Relaxed crystal structures

CaZr4As5 (R-3m), relaxed in r2SCAN:
{"group": "R-3m", "cell": {"a": 3.899, "c": 48.642}, "sites": [["Ca", "3a", 0, 0, 0], ["Zr", "6c", 0, 0, 0.4039], ["Zr", "6c", 0, 0, 0.199], ["As", "6c", 0, 0, 0.2949], ["As", "6c", 0, 0, 0.1026], ["As", "3b", 0, 0, 0.5]]}

PdSi6As2 (R-3m), relaxed in r2SCAN:
{"group": "R-3m", "cell": {"a": 3.86, "c": 42.301}, "sites": [["Pd", "3a", 0, 0, 0], ["As", "6c", 0, 0, 0.3607], ["Si", "6c", 0, 0, 0.4167], ["Si", "6c", 0, 0, 0.2316], ["Si", "6c", 0, 0, 0.1759]]}

CaSi7As2 (P-4m2), relaxed in r2SCAN:
{"group": "P-4m2", "cell": {"a": 3.814, "c": 14.485}, "sites": [["Ca", "1b", 0.5, 0.5, 0], ["As", "2e", 0, 0, 0.116], ["Si", "2g", 0, 0.5, 0.2174], ["Si", "2f", 0.5, 0.5, 0.311], ["Si", "2g", 0, 0.5, 0.5945], ["Si", "1d", 0, 0, 0.5]]}

CaSi7As2 (Amm2), relaxed in r2SCAN:
{"group": "Amm2", "cell": {"a": 3.832, "b": 3.882, "c": 28.941}, "sites": [["As", "2a", 0, 0, 0], ["Si", "2a", 0, 0, 0.5475], ["Si", "2b", 0.5, 0, 0.5946], ["Si", "2b", 0.5, 0, 0.141], ["Si", "2a", 0, 0, 0.1882], ["Si", "2a", 0, 0, 0.7347], ["Si", "2b", 0.5, 0, 0.7817], ["Si", "2b", 0.5, 0, 0.3276], ["As", "2a", 0, 0, 0.3778], ["Ca", "2b", 0.5, 0, 0.924]]}

Ti6PdAs (Pm-3), relaxed in r2SCAN:
{"group": "Pm-3", "cell": {"a": 5.029}, "sites": [["As", "1a", 0, 0, 0], ["Pd", "1b", 0.5, 0.5, 0.5], ["Ti", "6f", 0.2548, 0, 0.5]]}

CaAl4As4 (P-3m1), relaxed in r2SCAN:
{"group": "P-3m1", "cell": {"a": 3.996, "c": 15.079}, "sites": [["Ca", "1a", 0, 0, 0], ["As", "2d", "1/3", "2/3", 0.128], ["Al", "2d", "1/3", "2/3", 0.8044], ["As", "2d", "1/3", "2/3", 0.6457], ["Al", "2c", 0, 0, 0.4141]]}

CaAl4As4 (P3m1), relaxed in r2SCAN:
{"group": "P3m1", "cell": {"a": 3.994, "c": 15.06}, "sites": [["Ca", "1a", 0, 0, 0], ["As", "1b", "1/3", "2/3", 0.1216], ["Al", "1c", "2/3", "1/3", 0.1935], ["Al", "1c", "2/3", "1/3", 0.3646], ["As", "1a", 0, 0, 0.4224], ["Al", "1a", 0, 0, 0.5836], ["As", "1b", "1/3", "2/3", 0.6402], ["Al", "1b", "1/3", "2/3", 0.8009], ["As", "1c", "2/3", "1/3", 0.8653]]}

CaGa4As4 (P-3m1), relaxed in r2SCAN:
{"group": "P-3m1", "cell": {"a": 4, "c": 14.895}, "sites": [["Ca", "1a", 0, 0, 0], ["As", "2d", "1/3", "2/3", 0.129], ["Ga", "2d", "1/3", "2/3", 0.8028], ["As", "2d", "1/3", "2/3", 0.6415], ["Ga", "2c", 0, 0, 0.4174]]}

CaGa6As6 (R-3m), relaxed in r2SCAN:
{"group": "R-3m", "cell": {"a": 4.012, "c": 64.171}, "sites": [["Ca", "3a", 0, 0, 0], ["As", "6c", 0, 0, 0.3632], ["Ga", "6c", 0, 0, 0.2878], ["As", "6c", 0, 0, 0.2503], ["Ga", "6c", 0, 0, 0.0962], ["As", "6c", 0, 0, 0.1339], ["Ga", "6c", 0, 0, 0.4808]]}

RuPdAs6 (Pn-3), relaxed in r2SCAN:
{"group": "Pn-3", "origin": 1, "cell": {"a": 8.55}, "sites": [["Ru", "4b", 0.25, 0.25, 0.25], ["Pd", "4c", 0.75, 0.75, 0.75], ["As", "24h", 0.0046, 0.3494, 0.1452]]}

Ru7Pd5As36 (P-3), relaxed in r2SCAN:
{"group": "P-3", "cell": {"a": 12.084, "c": 7.405}, "sites": [["Ru", "1b", 0, 0, 0.5], ["Ru", "6g", 0.1682, 0.335, 0.1682], ["Pd", "2d", "1/3", "2/3", 0.8341], ["Pd", "3f", 0.5, 0, 0.5], ["As", "6g", 0.8372, 0.0167, 0.3271], ["As", "6g", 0.9354, 0.2109, 0.1291], ["As", "6g", 0.1657, 0.6902, 0.669], ["As", "6g", 0.2592, 0.8794, 0.4694], ["As", "6g", 0.4975, 0.3515, 0.9916], ["As", "6g", 0.6019, 0.5492, 0.807]]}

TcPdAs6 (Pn-3), relaxed in revTPSS:
{"group": "Pn-3", "origin": 1, "cell": {"a": 8.569}, "sites": [["Tc", "4b", 0.25, 0.25, 0.25], ["Pd", "4c", 0.75, 0.75, 0.75], ["As", "24h", 0.0052, 0.3517, 0.1457]]}

Ru9Pd7As48 (R-3), relaxed in r2SCAN:
{"group": "R-3", "cell": {"a": 12.09, "c": 29.618}, "sites": [["Ru", "3a", 0, 0, 0], ["Ru", "6c", 0, 0, 0.2498], ["Ru", "18f", 0.6659, 0.833, 0.0835], ["Pd", "3b", 0, 0, 0.5], ["Pd", "9d", 0.5, 0, 0.5], ["Pd", "9e", 0.5, 0, 0], ["As", "18f", 0.162, 0.9787, 0.2084], ["As", "18f", 0.1618, 0.9777, 0.7083], ["As", "18f", 0.9342, 0.2139, 0.0897], ["As", "18f", 0.9354, 0.2159, 0.5901], ["As", "18f", 0.0719, 0.7883, 0.1583], ["As", "18f", 0.0725, 0.7869, 0.6588], ["As", "18f", 0.8362, 0.0163, 0.0428], ["As", "18f", 0.8315, 0.019, 0.5434]]}
